Relaxed point defects in HgCdMg2Se4 (P-4m2)

Each is one defect in a periodic cell, named by the atoms that it adds and removes. Nearby atoms may have rearranged, and its site needn't be the most stable one. Unless it was free, the lattice is the bulk crystal's, which may come from another functional.

Hg in place of one Se atom (Cd10Hg11Mg20Se39, charge +2), relaxed in r2SCAN+rVV10:
80
Lattice="8.5309 -4.2654 0 4.2654 8.5309 0 0 0 24.0538" pbc="T T T"
Se 4.11 0.05 0.051
Hg 12.721 4.28 0.051
Hg 8.554 6.34 1.449
Hg 8.495 2.038 1.584
Hg 4.317 2.235 1.598
Hg 8.52 -1.813 1.974
Hg 4.309 6.069 1.974
Se 6.287 -2.151 3.204
Se 2.209 2.129 3.214
Se 6.406 2.144 3.182
Se 10.599 2.149 3.193
Se 6.528 6.423 3.199
Cd 2.126 0.003 4.821
Cd 6.359 0.016 4.774
Cd 10.653 0.015 4.814
Cd 6.42 4.27 4.785
Cd 10.658 4.262 4.817
Se 4.259 0.006 6.32
Se 8.5 -0.004 6.285
Se 4.276 4.274 6.288
Se 8.528 4.259 6.321
Se 12.789 4.264 6.309
Mg 8.518 -2.126 7.757
Mg 4.259 2.147 7.759
Mg 8.516 2.119 7.762
Mg 4.26 6.393 7.763
Mg 8.524 6.398 7.767
Se 6.391 -2.134 9.163
Se 2.122 2.138 9.153
Se 6.386 2.133 9.165
Se 10.653 2.126 9.155
Se 6.39 6.4 9.162
Mg 2.118 0.006 10.608
Mg 6.382 -0.001 10.613
Mg 10.65 -0.001 10.613
Mg 6.386 4.267 10.613
Mg 10.651 4.26 10.608
Se 4.249 -0.002 12.036
Se 8.516 -0.002 12.037
Se 4.252 4.267 12.037
Se 8.519 4.264 12.035
Se 12.782 4.264 12.035
Mg 8.504 -2.135 13.461
Mg 4.248 2.133 13.457
Mg 8.516 2.131 13.459
Mg 4.254 6.399 13.463
Mg 8.511 6.396 13.46
Se 6.372 -2.134 14.919
Se 2.111 2.127 14.904
Se 6.381 2.132 14.907
Se 10.65 2.137 14.91
Se 6.384 6.394 14.922
Mg 2.112 0.002 16.31
Mg 6.361 0.003 16.31
Mg 10.647 -0.003 16.294
Mg 6.393 4.256 16.315
Mg 10.635 4.263 16.316
Se 8.509 -0.001 17.74
Se 4.248 4.251 17.749
Se 4.233 0.024 17.783
Se 8.516 4.244 17.794
Se 12.773 4.266 17.77
Cd 8.525 -2.125 19.249
Cd 4.24 6.386 19.241
Cd 8.51 2.093 19.291
Cd 4.242 2.156 19.307
Cd 8.506 6.406 19.257
Se 6.391 -2.007 20.855
Se 10.67 2.003 20.875
Se 6.38 2.128 20.887
Se 2.085 2.233 20.893
Se 6.359 6.311 20.862
Hg 10.355 4.273 22.012
Hg 2.408 -0.007 22.109
Hg 6.217 0.076 22.522
Hg 6.486 4.212 22.493
Hg 10.624 -0.008 22.632
Se 8.645 4.179 24.03
Se 4.311 4.349 24.046
Se 8.422 -0.089 24.051

Hg in place of one Se atom (Cd10Hg11Mg20Se39, charge -2), relaxed in r2SCAN+rVV10:
80
Lattice="8.5309 -4.2654 0 4.2654 8.5309 0 0 0 24.0538" pbc="T T T"
Se 8.462 -0.076 0.043
Se 4.298 4.386 0.039
Hg 8.117 -4.031 0.505
Hg 8.582 6.357 1.348
Hg 4.278 2.064 1.357
Hg 8.619 2.225 1.44
Hg 4.528 6.474 1.77
Hg 8.479 -1.847 2.08
Se 6.409 2.135 3.068
Se 10.652 2.096 3.226
Se 2.284 2.185 3.281
Se 6.671 6.344 3.33
Se 6.171 -2.037 3.36
Cd 2.164 0.005 4.735
Cd 6.416 4.164 4.732
Cd 10.602 4.241 4.705
Cd 10.647 0.042 4.816
Cd 6.33 0.148 4.778
Se 12.78 4.269 6.288
Se 4.239 0.049 6.421
Se 8.482 0.005 6.365
Se 8.524 4.227 6.389
Se 4.293 4.273 6.358
Mg 8.505 -2.151 7.708
Mg 4.276 6.423 7.709
Mg 8.523 6.392 7.718
Mg 8.53 2.116 7.774
Mg 4.248 2.174 7.784
Se 6.386 -2.143 9.182
Se 2.094 2.144 9.194
Se 6.391 2.136 9.219
Se 10.682 2.125 9.19
Se 6.393 6.405 9.185
Mg 2.119 0.004 10.595
Mg 6.38 -0.012 10.601
Mg 10.647 0.002 10.612
Mg 6.388 4.277 10.608
Mg 10.649 4.26 10.597
Se 4.247 -0.014 12.035
Se 8.512 -0.001 12.037
Se 4.252 4.258 12.038
Se 8.521 4.27 12.038
Se 12.782 4.262 12.028
Mg 8.497 -2.138 13.464
Mg 4.236 2.12 13.468
Mg 8.521 2.134 13.469
Mg 4.26 6.396 13.464
Mg 8.511 6.394 13.487
Se 6.378 -2.153 14.896
Se 2.095 2.114 14.868
Se 6.379 2.118 14.855
Se 10.663 2.136 14.869
Se 6.377 6.404 14.895
Mg 6.357 -0.004 16.327
Mg 10.642 -0.008 16.303
Mg 6.387 4.245 16.314
Mg 2.072 0.005 16.367
Mg 10.683 4.245 16.366
Se 4.227 0.037 17.703
Se 8.508 0.031 17.665
Se 4.246 4.193 17.665
Se 8.517 4.218 17.687
Se 12.775 4.256 17.809
Cd 8.488 6.389 19.233
Cd 8.556 -2.032 19.338
Cd 8.436 2.12 19.343
Cd 4.246 6.272 19.315
Cd 4.262 2.135 19.385
Se 6.337 -1.964 20.743
Se 10.605 2.023 20.796
Se 6.411 6.201 20.773
Se 2.131 2.089 20.882
Se 6.37 2.086 20.933
Hg 11.392 4.328 21.963
Hg 1.399 -0.236 22.35
Hg 2.127 4.198 22.536
Hg 6.518 4.201 22.637
Hg 6.203 -0.019 22.67
Se 8.892 4.263 23.843
Se 3.832 -0.056 23.885

Hg in place of one Se atom (Cd10Hg11Mg20Se39, charge -4), relaxed in r2SCAN+rVV10:
80
Lattice="8.5309 -4.2654 0 4.2654 8.5309 0 0 0 24.0538" pbc="T T T"
Se 8.545 -0.231 0.139
Se 4.386 0.049 0.066
Se 4.277 4.47 0.067
Se 8.073 4.237 0.302
Hg 10.806 4.128 0.446
Hg 9.134 -2.848 0.927
Hg 4.724 7.031 1.025
Hg 4.174 2.287 1.59
Hg 8.568 1.942 1.673
Hg 4.315 -2.055 1.755
Se 6.619 -2.124 3.136
Se 10.799 2.096 3.21
Se 6.34 2.082 3.275
Se 2.085 2.188 3.321
Se 6.347 6.437 3.305
Cd 10.619 4.275 4.596
Cd 6.339 -0.094 4.707
Cd 6.374 4.257 4.696
Cd 2.13 0.045 4.754
Cd 10.621 0.06 4.769
Se 8.535 4.268 6.344
Se 4.25 -0.012 6.418
Se 8.47 0.006 6.402
Se 4.262 4.276 6.402
Se 12.736 4.277 6.362
Mg 8.496 -2.139 7.713
Mg 4.245 2.141 7.72
Mg 8.505 2.15 7.708
Mg 4.242 6.421 7.708
Mg 8.503 6.373 7.722
Se 6.368 -2.133 9.218
Se 2.103 2.135 9.203
Se 6.378 2.145 9.211
Se 10.637 2.139 9.206
Se 6.37 6.4 9.212
Mg 2.105 0.005 10.591
Mg 6.369 0.008 10.589
Mg 10.63 0.004 10.586
Mg 6.363 4.271 10.601
Mg 10.634 4.266 10.599
Se 4.238 0.004 12.038
Se 8.502 0.011 12.038
Se 4.229 4.266 12.04
Se 8.498 4.271 12.044
Se 12.769 4.272 12.04
Mg 8.497 -2.121 13.47
Mg 4.232 2.132 13.476
Mg 8.512 2.141 13.481
Mg 4.24 6.401 13.469
Mg 8.5 6.404 13.478
Se 6.368 -2.138 14.87
Se 2.097 2.137 14.866
Se 6.372 2.134 14.862
Se 10.649 2.139 14.874
Se 6.366 6.413 14.873
Mg 6.368 -0.001 16.341
Mg 6.377 4.27 16.334
Mg 2.072 0.013 16.367
Mg 10.653 0.003 16.35
Mg 10.679 4.268 16.371
Se 8.51 -0.04 17.665
Se 4.23 0.051 17.663
Se 8.515 4.236 17.659
Se 4.259 4.279 17.691
Se 8.51 -4.252 17.77
Cd 4.262 -2.125 19.259
Cd 8.498 2.092 19.304
Cd 4.246 2.164 19.367
Cd 4.231 6.359 19.429
Cd 8.56 -2.076 19.459
Se 6.328 -2.135 20.788
Se 6.394 2.075 20.828
Se 10.565 2.1 20.825
Se 6.454 6.455 20.787
Se 2.194 2.14 20.914
Hg 12.136 4.255 22.022
Hg 6.325 4.282 22.366
Hg 6.514 -0.082 22.529
Hg 10.665 0.054 22.587
Hg 1.999 -0.043 22.882

Hg in place of one Se atom (Cd10Hg11Mg20Se39, charge -1, atomic moments summing to 0.6 μB), relaxed in r2SCAN+rVV10:
80
Lattice="8.5309 -4.2654 0 4.2654 8.5309 0 0 0 24.0538" pbc="T T T"
Se 8.433 -0.098 0.036
Se 4.345 4.374 0.028
Hg 12.728 4.271 0.637
Hg 8.504 6.368 1.267
Hg 4.266 2.057 1.386
Hg 8.482 2.237 1.38
Hg 8.461 -1.877 2.044
Hg 4.268 6.15 2.039
Se 6.377 2.141 3.079
Se 6.6 6.347 3.246
Se 6.136 -2.063 3.259
Se 10.471 2.083 3.27
Se 2.266 2.189 3.259
Cd 2.147 -0.003 4.712
Cd 6.329 0.095 4.738
Cd 6.427 4.193 4.736
Cd 10.612 4.281 4.712
Cd 10.636 0 4.86
Se 8.452 -0.004 6.348
Se 4.297 4.279 6.34
Se 12.777 4.271 6.265
Se 4.234 0.034 6.366
Se 8.521 4.245 6.365
Mg 8.496 -2.154 7.719
Mg 4.262 6.427 7.714
Mg 8.513 6.405 7.727
Mg 8.513 2.122 7.76
Mg 4.247 2.159 7.76
Se 6.377 -2.141 9.179
Se 2.097 2.142 9.172
Se 6.38 2.136 9.201
Se 10.664 2.129 9.171
Se 6.382 6.411 9.175
Mg 2.119 0.009 10.6
Mg 6.383 -0.007 10.606
Mg 10.648 0.002 10.604
Mg 6.381 4.278 10.606
Mg 10.644 4.26 10.602
Se 4.249 -0.008 12.035
Se 8.517 -0.001 12.037
Se 4.247 4.264 12.037
Se 8.514 4.269 12.037
Se 12.78 4.265 12.028
Mg 8.506 -2.138 13.47
Mg 4.24 2.126 13.469
Mg 8.528 2.134 13.472
Mg 4.263 6.4 13.469
Mg 8.517 6.397 13.484
Se 6.384 -2.154 14.905
Se 2.104 2.115 14.888
Se 6.384 2.126 14.864
Se 10.667 2.14 14.887
Se 6.385 6.412 14.904
Mg 6.367 -0.001 16.317
Mg 10.653 -0.005 16.313
Mg 6.403 4.255 16.312
Mg 2.085 0.005 16.378
Mg 10.692 4.25 16.374
Se 4.247 0.025 17.729
Se 8.51 0.035 17.685
Se 4.265 4.216 17.683
Se 8.526 4.221 17.717
Se 12.785 4.26 17.835
Cd 8.517 6.381 19.247
Cd 8.539 -2.03 19.334
Cd 8.463 2.115 19.347
Cd 4.233 6.282 19.332
Cd 4.306 2.139 19.35
Se 6.349 -2.043 20.8
Se 10.61 2.047 20.847
Se 2.16 2.213 20.849
Se 6.42 6.29 20.796
Se 6.385 2.126 20.951
Hg 11.488 4.289 22.085
Hg 1.466 -0.041 22.207
Hg 6.213 -0.027 22.573
Hg 10.656 -0.005 22.589
Hg 6.587 4.281 22.573
Se 8.943 4.255 23.827
Se 3.855 0 23.851

Hg in place of one Se atom (Cd10Hg11Mg20Se39, charge -3, atomic moments summing to 0.6 μB), relaxed in r2SCAN+rVV10:
80
Lattice="8.5309 -4.2654 0 4.2654 8.5309 0 0 0 24.0538" pbc="T T T"
Se 8.569 -0.306 0.091
Se 4.269 -0.017 0.086
Se 4.235 4.563 0.065
Hg 10.526 4.858 0.156
Se 7.961 4.163 0.378
Hg 4.494 7.188 1.044
Hg 8.676 -2.793 1.393
Hg 4.261 2.316 1.472
Hg 8.614 1.862 1.634
Hg 4.1 -2.05 1.895
Se 10.826 2.116 3.102
Se 2.141 2.122 3.206
Se 6.36 2.062 3.217
Se 6.423 -2.111 3.263
Se 6.171 6.398 3.345
Cd 10.634 0.038 4.643
Cd 10.597 4.206 4.639
Cd 6.382 4.207 4.705
Cd 2.124 0.022 4.763
Cd 6.327 -0.016 4.782
Se 8.529 0 6.337
Se 4.224 4.247 6.336
Se 8.518 4.232 6.343
Se 12.73 4.269 6.342
Se 4.22 -0.003 6.425
Mg 8.513 -2.135 7.697
Mg 8.532 2.115 7.718
Mg 4.244 2.153 7.739
Mg 4.255 6.391 7.682
Mg 8.519 6.358 7.715
Se 6.388 -2.135 9.19
Se 2.106 2.132 9.199
Se 6.395 2.13 9.193
Se 10.665 2.125 9.193
Se 6.381 6.379 9.182
Mg 2.131 -0.013 10.577
Mg 6.394 -0.004 10.592
Mg 10.661 -0.002 10.598
Mg 6.402 4.258 10.597
Mg 10.671 4.261 10.587
Se 0.006 0 12.032
Se 4.26 -0.011 12.03
Se 8.527 0.004 12.037
Se 4.268 4.255 12.037
Se 8.539 4.266 12.037
Mg 4.278 -2.136 13.481
Mg 8.536 -2.13 13.47
Mg 4.267 2.119 13.471
Mg 8.551 2.135 13.479
Mg 4.286 6.396 13.462
Se 6.411 -2.14 14.889
Se 2.135 2.134 14.877
Se 6.407 2.122 14.865
Se 10.694 2.135 14.875
Se 6.409 6.403 14.883
Mg 2.17 4.269 16.345
Mg 6.411 4.255 16.329
Mg 2.122 0.007 16.364
Mg 6.418 -0.002 16.354
Mg 10.719 4.258 16.368
Se 4.274 0.04 17.689
Se 8.566 0.016 17.697
Se 4.299 4.25 17.716
Se 8.55 4.209 17.67
Se 0.025 0.004 17.778
Cd 8.551 6.374 19.233
Cd 8.644 -2.058 19.394
Cd 4.311 2.141 19.387
Cd 8.535 2.124 19.368
Cd 4.272 6.34 19.399
Se 6.396 -2.123 20.722
Se 6.488 6.435 20.784
Se 6.43 2.04 20.917
Se 2.233 2.092 20.922
Se 10.639 2.152 20.878
Hg 12.138 4.295 22.018
Hg 6.272 4.302 22.352
Hg 2.154 4.263 22.504
Hg 6.439 -0.176 22.575
Hg 1.899 -0.082 22.937

Cd in place of one Se atom (Cd11Hg10Mg20Se39, charge +4), relaxed in r2SCAN+rVV10:
80
Lattice="8.5309 -4.2654 0 4.2654 8.5309 0 0 0 24.0538" pbc="T T T"
Se 8.744 -0.33 0.059
Se 4.224 0.017 0.058
Se 4.648 4.539 0.074
Hg 7.856 6.139 0.931
Hg 8.036 1.798 1.307
Hg 4.238 2.347 1.429
Cd 10.264 4.211 1.735
Hg 8.487 -1.76 2.374
Hg 4.158 5.962 2.366
Se 6.119 -2.148 3.186
Se 6.318 2.136 3.164
Se 2.305 2.177 3.236
Se 6.537 6.413 3.161
Se 10.388 2.128 3.327
Cd 2.253 0.023 4.811
Cd 6.569 4.259 4.769
Cd 6.417 0.123 4.886
Cd 2.24 4.138 5.052
Cd 10.732 4.348 5.052
Se 0.146 -0.003 6.322
Se 8.551 -0.022 6.333
Se 4.452 4.287 6.319
Se 4.321 -0.013 6.362
Se 8.557 4.259 6.411
Mg 8.594 -2.153 7.832
Mg 8.579 2.106 7.846
Mg 4.348 2.151 7.813
Mg 4.355 6.403 7.822
Mg 4.311 -2.13 7.867
Se 6.464 -2.142 9.181
Se 6.453 2.125 9.2
Se 10.737 2.127 9.152
Se 2.207 2.156 9.159
Se 6.451 6.415 9.219
Mg 2.182 0.033 10.642
Mg 6.446 -0.01 10.646
Mg 2.188 4.275 10.636
Mg 6.447 4.265 10.649
Mg 10.719 4.252 10.63
Se 0.048 0.013 12.033
Se 4.312 0.006 12.036
Se 8.583 0.007 12.03
Se 4.31 4.278 12.038
Se 8.587 4.264 12.026
Mg 4.284 -2.133 13.432
Mg 8.543 -2.121 13.441
Mg 4.299 2.142 13.436
Mg 8.582 2.137 13.441
Mg 4.309 6.412 13.443
Se 6.404 -2.139 14.887
Se 2.154 2.145 14.863
Se 6.438 2.155 14.866
Se 10.711 2.157 14.895
Se 6.432 6.404 14.902
Mg 2.111 0.024 16.233
Mg 6.392 0.015 16.207
Mg 2.202 4.272 16.226
Mg 6.462 4.265 16.257
Mg 10.668 4.278 16.275
Se 8.552 0.007 17.623
Se 4.251 0.069 17.671
Se 4.329 4.256 17.718
Se 8.531 -4.226 17.759
Se 8.553 4.231 17.801
Cd 4.097 6.394 19.143
Cd 8.387 6.462 19.098
Cd 8.444 -2.055 19.162
Cd 8.394 2.037 19.2
Cd 4.178 2.148 19.215
Se 6.29 -1.847 20.749
Se 10.564 1.862 20.828
Se 2.052 2.372 20.846
Se 6.28 6.584 20.777
Se 6.316 1.881 20.907
Hg 10.508 4.283 21.3
Hg 6.3 4.253 21.736
Hg 2.682 0.231 22.063
Hg 2.562 4.212 22.685
Hg 6.533 -0.082 22.77
Se 8.695 4.015 23.756

Cd in place of one Se atom (Cd11Hg10Mg20Se39, charge -2), loosely relaxed in r2SCAN+rVV10:
80
Lattice="8.5309 -4.2654 0 4.2654 8.5309 0 0 0 24.0538" pbc="T T T"
Se 8.573 -0.064 0.108
Se 8.495 4.266 0.103
Se 4.411 -0.109 0.178
Se 4.255 4.544 0.183
Hg 4.743 7.348 0.935
Hg 8.398 -2.695 1.35
Hg 4.19 2.254 1.497
Hg 8.735 2.056 1.707
Hg 8.341 6.194 2.022
Se 1.982 2.102 3.089
Se 6.388 2.132 3.138
Se 10.938 2.169 3.098
Se 6.364 -2.119 3.327
Se 6.125 6.351 3.324
Cd 10.589 0.035 4.572
Cd 2.092 0.02 4.703
Cd 6.322 0.063 4.75
Cd 10.596 4.187 4.713
Cd 6.339 4.197 4.764
Se 8.515 0 6.296
Se 4.151 4.219 6.31
Se 12.749 4.254 6.344
Se 4.189 0.011 6.355
Se 8.484 4.219 6.353
Mg 8.492 -2.136 7.694
Mg 4.201 2.131 7.741
Mg 8.501 2.094 7.731
Mg 4.226 6.364 7.685
Mg 8.49 6.379 7.695
Se 6.358 -2.146 9.171
Se 2.073 2.111 9.206
Se 6.356 2.104 9.186
Se 10.638 2.103 9.192
Se 6.357 6.36 9.171
Mg 2.097 -0.039 10.59
Mg 6.365 -0.026 10.6
Mg 10.642 -0.023 10.61
Mg 6.38 4.237 10.597
Mg 10.641 4.246 10.582
Se 4.233 -0.039 12.042
Se 8.503 -0.025 12.043
Se 4.251 4.225 12.049
Se 8.514 4.241 12.043
Se 12.766 4.229 12.042
Mg 8.515 -2.164 13.469
Mg 4.251 2.088 13.487
Mg 8.531 2.108 13.48
Mg 4.257 6.359 13.478
Mg 8.521 6.368 13.491
Se 6.394 -2.174 14.907
Se 2.109 2.097 14.895
Se 6.398 2.083 14.894
Se 10.665 2.089 14.908
Se 6.384 6.379 14.91
Mg 6.395 4.225 16.336
Mg 2.094 -0.021 16.384
Mg 6.418 -0.043 16.371
Mg 2.11 4.22 16.371
Mg 10.717 4.223 16.372
Se 4.261 0.007 17.716
Se 4.263 4.208 17.726
Se 8.546 4.176 17.688
Se 8.53 -0.102 17.797
Se 4.27 8.511 17.848
Cd 8.571 6.341 19.227
Cd 8.523 2.066 19.345
Cd 4.244 2.102 19.38
Cd 4.2 6.285 19.396
Cd 8.588 -2.173 19.554
Se 6.465 6.29 20.762
Se 6.313 -2.014 20.869
Se 6.395 2.249 20.881
Se 10.59 2.167 20.914
Se 2.231 2.107 21.036
Hg 12.447 4.02 22.092
Hg 6.547 0.197 22.501
Hg 6.3 4.341 22.631
Hg 2.188 4.354 22.588
Hg 2.369 -0.209 22.669
Cd 6.376 -2.881 23.533

Cd in place of one Se atom (Cd11Hg10Mg20Se39, charge +1, atomic moments summing to 0.6 μB), relaxed in r2SCAN+rVV10:
80
Lattice="8.5309 -4.2654 0 4.2654 8.5309 0 0 0 24.0538" pbc="T T T"
Se 4.238 0.036 0.045
Se 8.56 4.232 0.045
Hg 4.265 -2.131 1.578
Hg 8.533 2.053 1.621
Hg 4.263 2.214 1.622
Hg 8.471 -2.027 1.689
Hg 4.325 6.296 1.691
Se 6.35 -2.139 3.226
Se 2.122 2.125 3.181
Se 6.398 2.134 3.179
Se 10.673 2.141 3.182
Se 6.446 6.406 3.226
Cd 2.135 0.015 4.785
Cd 6.389 0.019 4.77
Cd 6.409 4.248 4.77
Cd 2.133 4.265 4.758
Cd 10.661 4.252 4.784
Se 0 0.001 6.312
Se 4.265 0.007 6.318
Se 8.531 0.004 6.295
Se 4.265 4.264 6.295
Se 8.532 4.261 6.318
Mg 4.265 -2.132 7.743
Mg 8.529 -2.127 7.737
Mg 4.265 2.141 7.745
Mg 8.532 2.127 7.745
Mg 4.267 6.394 7.737
Se 6.399 -2.13 9.158
Se 2.13 2.138 9.158
Se 6.398 2.134 9.162
Se 10.667 2.13 9.158
Se 6.397 6.398 9.158
Mg 2.131 0.003 10.593
Mg 6.396 0.001 10.597
Mg 2.133 4.267 10.6
Mg 6.4 4.268 10.597
Mg 10.666 4.265 10.592
Se 0 0.002 12.025
Se 4.262 0 12.024
Se 8.529 0.002 12.025
Se 4.268 4.266 12.025
Se 8.534 4.268 12.024
Mg 8.527 -2.131 13.449
Mg 4.266 2.133 13.448
Mg 8.531 2.135 13.448
Mg 4.269 6.399 13.449
Mg 4.265 -2.131 13.45
Se 6.396 -2.125 14.896
Se 2.131 2.134 14.886
Se 6.398 2.134 14.891
Se 10.665 2.135 14.886
Se 6.4 6.393 14.896
Mg 2.138 0.001 16.298
Mg 6.399 0.007 16.313
Mg 2.133 4.267 16.298
Mg 6.398 4.261 16.313
Mg 10.658 4.267 16.298
Se 0 0.001 17.728
Se 4.261 0.015 17.749
Se 8.539 0.008 17.745
Se 4.257 4.26 17.745
Se 8.535 4.253 17.749
Cd 4.266 -2.132 19.257
Cd 8.541 -2.138 19.255
Cd 4.253 2.141 19.301
Cd 8.543 2.126 19.302
Cd 4.257 6.405 19.256
Se 6.409 -2.052 20.835
Se 6.398 2.135 20.848
Se 6.389 6.321 20.836
Se 2.103 2.147 20.879
Se 10.694 2.121 20.879
Hg 2.406 -0.062 22.261
Hg 10.392 4.331 22.261
Hg 6.356 0.058 22.485
Hg 6.442 4.211 22.486
Hg 2.134 4.267 22.495
Cd 0 0.001 24.01
Se 8.512 -0.015 24.026
Se 4.286 4.283 24.027

Cd in place of one Se atom (Cd11Hg10Mg20Se39, charge +3, atomic moments summing to 0.5 μB), relaxed in r2SCAN+rVV10:
80
Lattice="8.5309 -4.2654 0 4.2654 8.5309 0 0 0 24.0538" pbc="T T T"
Se 4.198 0.058 0.007
Se 4.426 4.365 0.037
Cd 11.109 4.215 1.269
Hg 8.329 6.381 1.407
Hg 8.301 1.902 1.556
Hg 4.242 2.212 1.584
Hg 8.513 -2.047 1.836
Hg 4.302 6.122 1.971
Se 6.204 -2.174 3.182
Se 2.164 2.148 3.197
Se 6.33 2.124 3.201
Se 10.512 2.179 3.186
Se 6.482 6.423 3.259
Cd 6.384 0.011 4.811
Cd 2.152 0.054 4.839
Cd 2.143 4.24 4.849
Cd 6.438 4.24 4.81
Cd 10.637 4.289 4.926
Se 0.017 0.004 6.308
Se 4.277 -0.005 6.322
Se 8.521 -0.002 6.285
Se 4.29 4.276 6.285
Se 8.504 4.254 6.37
Mg 4.268 -2.126 7.809
Mg 8.543 -2.128 7.78
Mg 4.285 2.145 7.772
Mg 8.535 2.107 7.805
Mg 4.283 6.398 7.776
Se 2.15 2.141 9.145
Se 6.415 -2.13 9.158
Se 6.402 2.132 9.169
Se 10.682 2.128 9.151
Se 6.399 6.407 9.171
Mg 2.147 0.015 10.616
Mg 6.411 -0.001 10.622
Mg 2.155 4.266 10.615
Mg 6.414 4.269 10.62
Mg 10.685 4.264 10.611
Se 0.016 0.009 12.027
Se 4.279 0.005 12.028
Se 8.55 0.005 12.022
Se 4.282 4.273 12.03
Se 8.552 4.27 12.021
Mg 4.28 -2.13 13.442
Mg 8.54 -2.123 13.445
Mg 4.283 2.139 13.444
Mg 8.557 2.138 13.44
Mg 4.292 6.407 13.446
Se 6.407 -2.129 14.898
Se 2.145 2.141 14.887
Se 6.421 2.144 14.884
Se 10.689 2.141 14.893
Se 6.421 6.409 14.905
Mg 2.145 0.018 16.277
Mg 6.399 0.013 16.264
Mg 2.161 4.271 16.268
Mg 6.434 4.27 16.274
Mg 10.682 4.269 16.277
Se 8.542 -0.007 17.709
Se 4.273 0.057 17.745
Se 4.298 4.278 17.734
Se 0.014 0.009 17.757
Se 8.56 4.24 17.761
Cd 4.256 -2.111 19.159
Cd 8.528 -2.12 19.216
Cd 8.522 2.087 19.226
Cd 4.234 6.405 19.217
Cd 4.28 2.181 19.258
Se 6.382 -1.95 20.814
Se 2.12 2.265 20.847
Se 6.402 6.366 20.816
Se 10.664 1.971 20.86
Se 6.423 2.087 20.881
Hg 10.345 4.292 21.802
Hg 2.585 0.045 22.012
Hg 6.418 4.237 22.315
Hg 6.394 0.064 22.563
Hg 2.273 4.235 22.606
Se 8.572 -0.17 24.043
Se 8.707 4.149 24.025

Cd in place of one Se atom (Cd11Hg10Mg20Se39, charge -1, atomic moments summing to 0.6 μB), relaxed in r2SCAN+rVV10:
80
Lattice="8.5309 -4.2654 0 4.2654 8.5309 0 0 0 24.0538" pbc="T T T"
Se 4.281 0.035 0.033
Se 8.533 -0.326 0.144
Se 8.563 4.217 0.051
Se 4.266 4.43 0.198
Hg 7.934 -3.113 0.986
Hg 8.412 1.933 1.49
Hg 4.358 -2.141 1.641
Hg 3.972 2.206 1.686
Hg 4.127 6.917 2.071
Se 1.716 2.075 2.99
Se 6.267 2.125 3.118
Se 6.446 -2.087 3.241
Se 10.391 2.118 3.327
Se 6.467 6.423 3.25
Cd 10.529 -0.171 4.644
Cd 6.313 0.043 4.741
Cd 2.093 0.119 4.686
Cd 6.319 4.229 4.692
Cd 10.503 4.342 4.77
Se 4.151 4.249 6.243
Se 4.179 0.044 6.331
Se 8.455 -0.006 6.33
Se 12.723 4.265 6.277
Se 8.397 4.273 6.366
Mg 8.46 -2.15 7.705
Mg 8.484 2.122 7.726
Mg 4.208 2.17 7.723
Mg 4.197 6.39 7.658
Mg 8.446 6.43 7.718
Se 6.329 -2.12 9.166
Se 2.07 2.149 9.171
Se 6.346 2.147 9.178
Se 10.626 2.141 9.167
Se 6.313 6.411 9.164
Mg 2.094 0.014 10.589
Mg 6.363 0.011 10.594
Mg 10.633 0.014 10.596
Mg 6.373 4.283 10.593
Mg 10.637 4.278 10.587
Se 8.503 -4.242 12.046
Se 4.232 0.015 12.042
Se 8.502 0.022 12.042
Se 4.243 4.275 12.04
Se 8.51 4.293 12.042
Mg 4.278 -2.11 13.488
Mg 8.536 -2.108 13.482
Mg 4.258 2.147 13.484
Mg 8.531 2.16 13.475
Mg 4.282 6.411 13.467
Se 6.415 -2.1 14.929
Se 10.682 2.137 14.889
Se 2.133 2.156 14.932
Se 6.4 2.167 14.91
Se 6.411 6.43 14.92
Mg 10.74 4.266 16.331
Mg 2.165 0.022 16.383
Mg 6.453 0.046 16.368
Mg 2.154 4.295 16.376
Mg 6.421 4.299 16.366
Se 8.602 4.198 17.705
Se 0.038 0.013 17.806
Se 4.319 0.045 17.768
Se 8.57 0.044 17.812
Se 4.29 4.331 17.781
Cd 4.492 -2.183 19.21
Cd 4.351 2.189 19.343
Cd 8.605 -2.115 19.38
Cd 8.601 2.164 19.434
Cd 4.293 6.429 19.441
Se 6.609 6.264 20.698
Se 6.478 -2.027 20.917
Se 6.442 2.22 20.937
Se 2.224 2.316 20.896
Se 10.704 2.271 21.023
Hg 2.593 0.033 22.088
Hg 6.527 0.163 22.604
Hg 6.349 4.344 22.636
Cd 10.742 4.516 22.632
Hg 10.642 0.154 22.713
Hg 4.665 7.339 23.319
